Relaxed point defects in Al8Pd7 (Pm-3m)

Each is one defect in a periodic cell, named by the atoms that it adds and removes. Nearby atoms may have rearranged, and its site needn't be the most stable one. Unless it was free, the lattice is the bulk crystal's, which may come from another functional.

One interstitial He atom (Al8HePd7), relaxed in r2SCAN with the lattice free:
16
Lattice="6.0879 0 0 0 6.0879 0 0 0 6.0879" pbc="T T T"
He 0.003 0 0.063
Pd 3.047 0 0.063
Pd 0.003 3.044 0.063
Pd 3.047 3.044 0.063
Al 1.513 1.51 1.573
Al 4.58 1.51 1.573
Al 1.513 4.577 1.573
Al 4.58 4.577 1.573
Pd 0.003 0 3.107
Pd 3.047 0 3.107
Pd 0.003 3.044 3.107
Pd 3.047 3.044 3.107
Al 1.513 1.51 4.64
Al 4.58 1.51 4.64
Al 1.513 4.577 4.64
Al 4.58 4.577 4.64
